Relaxed point defects in Zn2SiO4 (Pnma)

Each is one defect in a periodic cell, named by the atoms that it adds and removes. Nearby atoms may have rearranged, and its site needn't be the most stable one. Unless it was free, the lattice is the bulk crystal's, which may come from another functional.

One interstitial Au atom (AuO64Si16Zn32, charge +3), loosely relaxed in r2SCAN:
113
Lattice="0 -6.6578 -10.1286 0 6.6578 -10.1286 10.2783 -6.6578 0" pbc="T T T"
Si 9.331 -4.977 -18.612
Zn 6.788 -3.315 -18.587
O 1.101 -1.664 -18.476
O 9.116 -4.97 -16.989
Zn 3.467 -3.361 -16.952
Si 0.888 -1.663 -16.868
O 6.76 -2.99 -16.583
O 4.415 -1.663 -16.618
O 9.626 -8.322 -16.358
O 1.645 -2.991 -16.26
O 1.643 -0.334 -16.262
Zn 8.629 -6.643 -16.094
Zn 8.682 -3.308 -16.087
Si 5.96 -1.664 -16.133
O 3.965 -4.975 -15.969
Si 4.239 -5.03 -14.377
Zn 1.406 -3.499 -14.448
O 5.768 -1.665 -14.397
Zn 1.406 0.172 -14.449
O 8.629 -6.289 -14.156
O 8.551 -3.598 -14.142
O 0.583 1.772 -13.967
O 5.78 -5.003 -13.917
Au 3.687 -1.664 -13.941
O 3.421 -6.244 -13.701
O 3.479 -3.654 -13.71
O 3.479 0.325 -13.71
Zn 6.781 -6.681 -13.52
Si 9.287 -4.93 -13.535
Zn 6.743 -3.376 -13.488
O 1.598 -1.664 -13.456
Zn 6.743 0.05 -13.487
O 9.101 -4.967 -11.922
Zn 3.541 -6.704 -11.783
Si 1.074 -1.664 -11.787
O 6.862 -9.651 -11.597
O 9.746 -8.322 -11.615
O 6.863 -6.992 -11.597
O 6.786 -2.997 -11.601
O 6.787 -0.333 -11.602
O 4.562 -8.321 -11.483
Zn 3.591 -3.39 -11.545
Zn 3.59 0.063 -11.546
O 4.506 -1.664 -11.391
O 9.643 -1.664 -11.347
O 1.669 -6.987 -11.218
O 1.718 -3.018 -11.183
O 1.718 -0.311 -11.182
O 1.67 3.659 -11.218
Zn 8.731 -9.967 -11.031
Si 6.12 -8.321 -11.001
Zn 8.732 -6.676 -11.031
Zn 8.679 -3.317 -10.971
Si 6.098 -1.665 -10.966
Zn 8.68 -0.011 -10.972
O 4.121 -5.069 -10.884
O 4.12 1.741 -10.884
O 6.293 -8.321 -9.371
O 6.298 -1.664 -9.358
Zn 1.563 -6.673 -9.298
Zn 1.564 3.346 -9.299
Si 4.236 -5.049 -9.25
Zn 1.587 -3.366 -9.215
Zn 1.587 0.038 -9.214
Si 4.236 1.721 -9.25
O 8.646 -10.275 -9.09
O 8.646 -6.368 -9.089
O 8.584 -3.68 -9.063
O 8.584 0.352 -9.064
O 0.622 -5.01 -8.919
O 0.623 1.683 -8.918
O 3.443 -6.365 -8.714
O 5.773 -5.037 -8.732
O 3.49 -3.689 -8.718
O 3.49 0.361 -8.717
O 5.773 1.708 -8.733
O 3.445 3.038 -8.715
Zn 6.789 -6.671 -8.457
Si 9.332 -5.009 -8.483
Zn 6.73 -3.351 -8.445
O 1.149 -1.664 -8.379
Zn 6.73 0.022 -8.445
O 9.116 -5.016 -6.86
Zn 3.467 -6.625 -6.823
Zn 3.549 -3.314 -6.791
Si 0.945 -1.664 -6.756
Zn 3.549 -0.014 -6.791
O 6.76 -6.996 -6.454
O 6.773 -3.007 -6.522
O 6.773 -0.321 -6.522
O 4.491 -1.664 -6.377
O 9.659 -8.322 -6.301
O 1.684 -3.001 -6.168
O 1.683 -0.325 -6.169
Zn 8.682 -6.678 -5.957
Zn 8.629 -3.343 -5.966
Si 6.06 -1.664 -5.93
O 3.966 -5.011 -5.839
O 6.258 -1.663 -4.306
Si 4.24 -4.956 -4.248
Zn 1.607 -3.272 -4.239
Zn 1.608 -0.055 -4.241
O 8.552 -6.389 -4.013
O 8.628 -3.698 -4.029
O 5.781 -4.982 -3.788
O 0.584 1.559 -3.839
O 3.422 -3.742 -3.572
Si 9.287 -5.056 -3.406
Zn 6.782 -3.303 -3.391
O 1.126 -1.663 -3.296
O 9.1 -5.019 -1.793
Zn 3.542 -3.281 -1.655
Si 0.929 -1.664 -1.674

One interstitial Au atom (AuO64Si16Zn32, charge +1), relaxed in r2SCAN:
113
Lattice="0 -6.6578 -10.1286 0 6.6578 -10.1286 10.2783 -6.6578 0" pbc="T T T"
Si 9.335 -5.004 -18.61
Zn 6.737 -3.333 -18.635
O 1.142 -1.662 -18.483
O 9.157 -5.004 -16.986
Zn 3.521 -3.319 -16.888
Si 0.929 -1.66 -16.869
O 6.85 -3.011 -16.71
O 4.569 -1.666 -16.598
O 9.649 -8.313 -16.404
O 1.662 -2.992 -16.255
O 1.67 -0.33 -16.258
Zn 8.652 -6.657 -16.078
Zn 8.709 -3.33 -16.09
Si 6.146 -1.663 -16.147
O 3.993 -4.979 -15.958
O 6.347 -1.662 -14.513
Si 4.211 -5.021 -14.349
Zn 1.414 -3.317 -14.347
Zn 1.42 -0.012 -14.349
O 8.616 -3.639 -14.153
O 8.602 -6.314 -14.146
Au 3.73 -1.663 -14.005
O 0.612 1.682 -13.968
O 5.765 -4.972 -13.897
O 3.457 -6.314 -13.73
O 3.423 -3.698 -13.703
O 3.43 0.373 -13.703
Zn 6.738 -6.653 -13.549
Si 9.317 -4.976 -13.539
Zn 6.776 -3.327 -13.54
Zn 6.774 0.003 -13.539
O 0.914 -1.663 -13.411
O 9.099 -4.978 -11.922
Zn 3.515 -6.67 -11.799
Si 0.85 -1.663 -11.771
Zn 3.492 -3.328 -11.658
Zn 3.496 0.004 -11.658
O 6.782 -9.659 -11.625
O 6.779 -6.977 -11.622
O 6.779 -2.993 -11.615
O 6.777 -0.333 -11.615
O 4.492 -8.321 -11.472
O 9.631 -1.661 -11.363
O 9.589 -8.319 -11.263
O 4.479 -1.663 -11.311
O 1.65 -6.985 -11.209
O 1.615 -2.995 -11.208
O 1.618 -0.332 -11.21
O 1.647 3.659 -11.209
Zn 8.633 -10.002 -10.999
Si 6.059 -8.32 -11.03
Zn 8.633 -6.638 -10.998
Zn 8.656 -3.313 -10.996
Si 6.08 -1.664 -10.976
Zn 8.653 -0.011 -10.994
O 3.997 -5.012 -10.883
O 3.997 1.689 -10.883
O 6.27 -8.321 -9.41
O 6.328 -1.663 -9.368
Zn 1.592 -6.657 -9.282
Si 4.19 -5.002 -9.258
Zn 1.565 -3.335 -9.256
Zn 1.568 0.008 -9.258
Si 4.19 1.68 -9.258
Zn 1.59 3.332 -9.282
O 8.605 -10.328 -9.073
O 8.602 -6.31 -9.072
O 8.604 -3.643 -9.07
O 8.601 0.32 -9.069
O 0.621 -5.003 -8.936
O 0.622 1.675 -8.937
O 5.752 -4.988 -8.808
O 5.752 1.666 -8.808
O 3.461 -6.34 -8.675
O 3.448 -3.664 -8.683
O 3.451 0.338 -8.685
O 3.457 3.014 -8.673
Zn 6.733 -6.649 -8.51
Si 9.336 -4.978 -8.482
Zn 6.74 -3.34 -8.456
Zn 6.736 0.016 -8.458
O 1.145 -1.662 -8.351
O 9.158 -4.974 -6.858
Zn 3.532 -6.666 -6.761
Zn 3.53 -3.322 -6.754
Zn 3.536 -0.004 -6.757
Si 0.947 -1.661 -6.729
O 6.845 -6.971 -6.584
O 6.797 -3.001 -6.53
O 6.789 -0.321 -6.531
O 4.502 -1.665 -6.4
O 9.663 -8.317 -6.28
O 1.673 -3.001 -6.137
O 1.678 -0.323 -6.14
Zn 8.703 -6.647 -5.964
Zn 8.665 -3.317 -5.951
Si 6.067 -1.663 -5.945
O 3.996 -5.004 -5.83
O 6.259 -1.663 -4.322
Si 4.214 -4.96 -4.221
Zn 1.589 -3.324 -4.211
Zn 1.593 -0.005 -4.213
O 8.611 -6.34 -4.027
O 8.612 -3.665 -4.019
O 5.767 -5.007 -3.768
O 0.614 1.644 -3.835
O 3.455 -3.669 -3.602
Si 9.318 -5.008 -3.411
Zn 6.747 -3.328 -3.421
O 1.134 -1.663 -3.296
O 9.095 -5.005 -1.795
Zn 3.512 -3.312 -1.673
Si 0.92 -1.662 -1.675

One interstitial Au atom (AuO64Si16Zn32, charge -1), relaxed in r2SCAN:
113
Lattice="0 -6.6578 -10.1286 0 6.6578 -10.1286 10.2783 -6.6578 0" pbc="T T T"
Si 9.343 -5 -18.597
Zn 6.768 -3.322 -18.578
O 1.15 -1.673 -18.413
O 9.101 -5.008 -16.983
Zn 3.556 -3.334 -16.821
Si 0.942 -1.673 -16.799
O 6.803 -3.004 -16.651
O 4.508 -1.671 -16.507
O 9.651 -8.331 -16.38
O 1.679 -3.013 -16.227
O 1.677 -0.332 -16.229
Zn 8.734 -3.259 -16.099
Si 6.075 -1.673 -16.056
Zn 8.665 -6.666 -16.041
O 3.994 -5.016 -15.949
O 6.213 -1.674 -14.424
Si 4.144 -5.016 -14.323
Zn 1.591 -3.358 -14.297
Zn 1.589 0.012 -14.298
O 8.365 -3.962 -14.23
O 8.63 -6.534 -14.076
O 0.556 1.634 -14.028
O 5.693 -5.058 -13.829
O 3.342 -6.295 -13.74
O 3.477 -3.637 -13.744
O 3.476 0.292 -13.747
Si 9.28 -5.125 -13.557
Zn 6.717 -6.689 -13.538
Zn 6.644 -3.37 -13.533
Zn 6.645 0.023 -13.536
O 1.133 -1.673 -13.421
O 9.142 -5.033 -11.93
Zn 3.486 -6.684 -11.832
Zn 3.587 -3.348 -11.804
Si 0.969 -1.672 -11.798
Zn 3.589 0.002 -11.807
O 6.81 -9.658 -11.6
O 6.807 -7.001 -11.6
O 6.856 -3.006 -11.611
O 6.856 -0.338 -11.613
O 4.51 -8.331 -11.472
O 4.559 -1.673 -11.469
O 9.694 -8.329 -11.309
O 9.75 -1.67 -11.32
O 1.711 -3.016 -11.237
O 1.712 -0.328 -11.239
Zn 8.675 -9.968 -11.001
Si 6.068 -8.33 -11.005
O 1.705 -6.957 -10.984
Zn 8.672 -6.691 -11.004
Zn 8.741 -3.34 -11.032
Si 6.126 -1.672 -11.015
Zn 8.739 -0.002 -11.03
O 1.701 3.611 -10.985
O 4.028 -5.025 -10.887
O 4.028 1.679 -10.889
O 6.272 -8.329 -9.382
O 6.319 -1.671 -9.394
Si 4.249 -5.019 -9.266
Zn 1.663 -3.378 -9.316
Zn 1.664 0.034 -9.318
Si 4.249 1.676 -9.267
O 8.606 -10.344 -9.091
Zn 1.64 -6.632 -9.097
O 8.602 -6.317 -9.092
O 8.652 -3.656 -9.091
O 8.65 0.311 -9.089
Zn 1.638 3.284 -9.097
O 0.645 -4.973 -8.864
O 0.643 1.626 -8.865
O 5.82 -5.008 -8.841
O 5.82 1.666 -8.84
O 3.523 -3.682 -8.682
O 3.522 0.34 -8.683
O 3.536 -6.339 -8.621
O 3.535 2.997 -8.623
Si 9.341 -5.004 -8.469
Zn 6.779 -3.345 -8.484
O 1.395 -1.672 -8.463
Zn 6.777 0.002 -8.481
Zn 6.765 -6.679 -8.446
O 9.589 -8.33 -6.902
O 9.1 -4.998 -6.855
Si 0.942 -1.672 -6.893
Zn 3.493 -3.324 -6.75
Zn 3.555 -6.666 -6.691
Zn 3.493 -0.014 -6.75
O 6.806 -3.002 -6.552
O 6.802 -6.996 -6.519
O 6.806 -0.341 -6.549
O 4.497 -1.67 -6.435
O 1.622 -2.999 -6.202
O 1.621 -0.343 -6.202
Zn 8.734 -6.747 -5.972
Si 6.056 -1.672 -5.969
Zn 8.664 -3.337 -5.918
O 3.993 -4.982 -5.821
O 6.208 -1.673 -4.342
Si 4.143 -4.986 -4.195
Zn 1.453 -3.257 -4.224
Zn 1.453 -0.089 -4.225
Au 9.587 -8.34 -4.06
O 8.376 -6.055 -4.093
O 8.625 -3.48 -3.955
O 0.559 1.677 -3.898
O 5.694 -4.946 -3.703
O 3.341 -3.709 -3.608
Si 9.283 -4.881 -3.428
Zn 6.717 -3.313 -3.409
O 1.698 -1.671 -2.979
O 9.142 -4.968 -1.801
Zn 3.484 -3.319 -1.699
Si 1.089 -1.672 -1.47

One interstitial Au atom (AuO64Si16Zn32, atomic moments summing to 0.7 μB), relaxed in r2SCAN:
113
Lattice="0 -6.6578 -10.1286 0 6.6578 -10.1286 10.2783 -6.6578 0" pbc="T T T"
Si 9.349 -4.993 -18.595
Zn 6.768 -3.327 -18.587
O 1.183 -1.674 -18.405
O 9.132 -4.993 -16.976
Zn 3.608 -3.356 -16.854
Si 0.961 -1.593 -16.792
O 6.82 -2.989 -16.658
O 4.516 -1.663 -16.496
O 9.666 -8.321 -16.385
O 1.642 -0.224 -16.23
Zn 8.682 -6.657 -16.057
Zn 8.682 -3.329 -16.057
O 1.781 -2.822 -16.072
Si 6.082 -1.664 -16.053
O 4.151 -4.993 -15.888
O 6.295 -1.663 -14.434
Si 4.261 -4.993 -14.257
Zn 1.609 0.018 -14.283
Zn 1.647 -3.316 -14.174
O 8.626 -6.334 -14.135
O 8.625 -3.653 -14.136
O 0.633 1.664 -13.924
O 5.816 -4.993 -13.787
O 3.516 -6.321 -13.667
O 3.516 -3.666 -13.667
O 3.481 0.33 -13.699
Zn 6.77 -6.667 -13.513
Si 9.335 -4.993 -13.53
Zn 6.77 -3.319 -13.513
Zn 6.761 0.006 -13.528
O 1.155 -1.631 -13.341
O 9.083 -4.993 -11.921
Zn 3.54 0 -11.763
Zn 3.56 -6.665 -11.735
Zn 3.56 -3.321 -11.735
Si 0.961 -1.647 -11.719
Si 0.961 4.977 -11.718
O 6.827 -9.666 -11.598
O 6.808 -7.004 -11.592
O 6.808 -2.983 -11.591
O 6.827 -0.321 -11.598
O 4.521 -8.332 -11.453
O 4.521 -1.655 -11.453
O 9.669 -8.319 -11.291
O 9.669 -1.667 -11.291
O 1.677 -6.98 -11.158
O 1.677 -3.006 -11.158
O 1.705 -0.337 -11.106
O 1.705 3.666 -11.105
Zn 8.691 -9.986 -10.995
Si 6.083 -8.339 -11.001
Zn 8.674 -6.669 -11.008
Zn 8.674 -3.318 -11.008
Si 6.083 -1.648 -11.001
Zn 8.691 -0.001 -10.995
O 4.054 1.664 -10.886
O 3.979 -4.993 -10.829
O 6.255 -8.345 -9.378
O 6.255 -1.641 -9.378
O 0.405 1.664 -9.298
Si 4.259 1.665 -9.268
Zn 1.594 -6.667 -9.225
Si 4.166 -4.993 -9.208
Zn 1.594 -3.318 -9.225
Zn 1.605 0.06 -9.171
Zn 1.604 3.269 -9.169
O 8.63 -10.312 -9.064
O 8.476 -6.354 -9.093
O 8.477 -3.632 -9.093
O 8.631 0.326 -9.064
O 0.637 -4.993 -8.905
O 5.724 -4.993 -8.758
O 5.82 1.664 -8.812
O 3.548 0.311 -8.681
O 3.548 3.019 -8.682
O 3.451 -6.334 -8.618
Si 9.201 -4.993 -8.59
O 3.451 -3.651 -8.618
Zn 6.649 -6.676 -8.455
Zn 6.65 -3.311 -8.455
Zn 6.768 -0.001 -8.459
O 1.183 -1.654 -8.276
O 9.049 -4.993 -6.943
Au 1.365 1.666 -6.856
Zn 3.537 -6.658 -6.686
Zn 3.538 -3.328 -6.687
Si 0.961 -1.735 -6.663
Zn 3.609 0.028 -6.725
O 6.791 -6.98 -6.523
O 6.792 -3.005 -6.524
O 6.82 -0.338 -6.529
O 4.517 -1.665 -6.367
O 9.666 -8.322 -6.256
O 1.644 -3.102 -6.1
Zn 8.657 -6.671 -5.968
Zn 8.659 -3.315 -5.968
Si 6.083 -1.664 -5.924
O 1.78 -0.504 -5.944
O 4.019 -4.993 -5.785
O 6.296 -1.666 -4.306
Si 4.213 -4.994 -4.163
Zn 1.61 -3.347 -4.153
O 8.626 -6.324 -4.033
O 8.625 -3.664 -4.034
Zn 1.647 -0.012 -4.044
O 0.65 1.664 -3.826
O 5.782 -4.994 -3.726
O 3.48 -3.66 -3.569
Si 9.345 -4.994 -3.419
Zn 6.761 -3.335 -3.399
O 1.156 -1.698 -3.212
O 9.134 -4.993 -1.799
Zn 3.539 -3.329 -1.634

One interstitial Au atom (AuO64Si16Zn32, charge +2, atomic moments summing to 0.9 μB), loosely relaxed in r2SCAN:
113
Lattice="0 -6.6578 -10.1286 0 6.6578 -10.1286 10.2783 -6.6578 0" pbc="T T T"
Si 9.329 -4.998 -18.613
Zn 6.762 -3.327 -18.62
O 1.123 -1.662 -18.475
O 9.135 -4.994 -16.99
Zn 3.5 -3.349 -16.921
Si 0.913 -1.662 -16.864
O 6.803 -3 -16.664
O 4.483 -1.663 -16.537
O 9.642 -8.32 -16.374
O 1.664 -2.989 -16.254
O 1.664 -0.334 -16.255
Zn 8.635 -6.655 -16.089
Zn 8.693 -3.326 -16.098
Si 6.071 -1.662 -16.127
O 3.984 -4.982 -15.961
Si 4.222 -5.033 -14.358
Zn 1.405 -3.407 -14.391
O 6.109 -1.662 -14.446
Zn 1.404 0.083 -14.392
O 8.62 -6.307 -14.152
O 8.582 -3.622 -14.158
Au 3.734 -1.663 -14.007
O 0.595 1.731 -13.967
O 5.77 -4.985 -13.899
O 3.438 -6.294 -13.719
O 3.445 -3.683 -13.71
O 3.445 0.358 -13.71
Zn 6.761 -6.664 -13.535
Si 9.299 -4.952 -13.54
Zn 6.766 -3.344 -13.517
Zn 6.765 0.021 -13.516
O 1.264 -1.662 -13.423
O 9.092 -4.967 -11.926
Zn 3.519 -6.69 -11.796
Si 0.952 -1.662 -11.775
O 6.814 -9.656 -11.611
O 6.814 -6.984 -11.611
Zn 3.515 -3.373 -11.619
O 6.775 -2.995 -11.606
O 6.775 -0.33 -11.606
Zn 3.516 0.048 -11.62
O 4.519 -8.32 -11.473
O 9.648 -8.319 -11.441
O 4.478 -1.663 -11.418
O 9.629 -1.662 -11.355
O 1.652 -6.985 -11.212
O 1.653 -3.005 -11.183
O 1.654 -0.319 -11.183
O 1.651 3.661 -11.212
Zn 8.676 -9.986 -11.017
Si 6.083 -8.32 -11.017
Zn 8.676 -6.653 -11.017
Zn 8.658 -3.313 -10.983
Si 6.07 -1.662 -10.988
Zn 8.658 -0.012 -10.983
O 4.041 -5.041 -10.883
O 4.041 1.717 -10.883
O 6.278 -8.32 -9.392
O 6.26 -1.662 -9.373
Zn 1.581 -6.667 -9.288
Si 4.207 -5.023 -9.254
Si 4.207 1.699 -9.255
Zn 1.579 3.342 -9.289
Zn 1.567 -3.35 -9.228
Zn 1.568 0.026 -9.227
O 8.623 -10.308 -9.085
O 8.622 -6.332 -9.085
O 8.586 -3.653 -9.066
O 8.585 0.328 -9.066
O 0.618 -5.013 -8.929
O 0.618 1.688 -8.93
O 5.76 -5.007 -8.78
O 5.76 1.684 -8.781
O 3.457 -6.357 -8.692
O 3.459 -3.68 -8.694
O 3.461 0.356 -8.693
O 3.456 3.033 -8.693
Zn 6.761 -6.655 -8.492
Si 9.329 -4.984 -8.485
Zn 6.724 -3.335 -8.461
Zn 6.723 0.012 -8.461
O 1.137 -1.662 -8.361
O 9.135 -4.987 -6.861
Zn 3.501 -6.634 -6.792
Zn 3.533 -3.313 -6.768
Zn 3.534 -0.011 -6.768
Si 0.937 -1.661 -6.739
O 6.803 -6.982 -6.535
O 6.779 -3.002 -6.534
O 6.779 -0.322 -6.534
O 4.493 -1.663 -6.387
O 9.651 -8.319 -6.289
O 1.67 -3 -6.151
O 1.671 -0.323 -6.151
Zn 8.692 -6.655 -5.969
Zn 8.635 -3.327 -5.961
Si 6.06 -1.662 -5.94
O 3.984 -5 -5.832
O 6.263 -1.663 -4.317
Si 4.221 -4.95 -4.229
Zn 1.592 -3.294 -4.223
Zn 1.594 -0.028 -4.224
O 8.582 -6.362 -4.028
O 8.62 -3.677 -4.024
O 5.769 -4.997 -3.77
O 0.595 1.603 -3.838
O 3.437 -3.689 -3.591
Si 9.299 -5.031 -3.411
Zn 6.762 -3.319 -3.406
O 1.121 -1.661 -3.294
O 9.092 -5.015 -1.796
Zn 3.518 -3.293 -1.667
Si 0.916 -1.662 -1.673
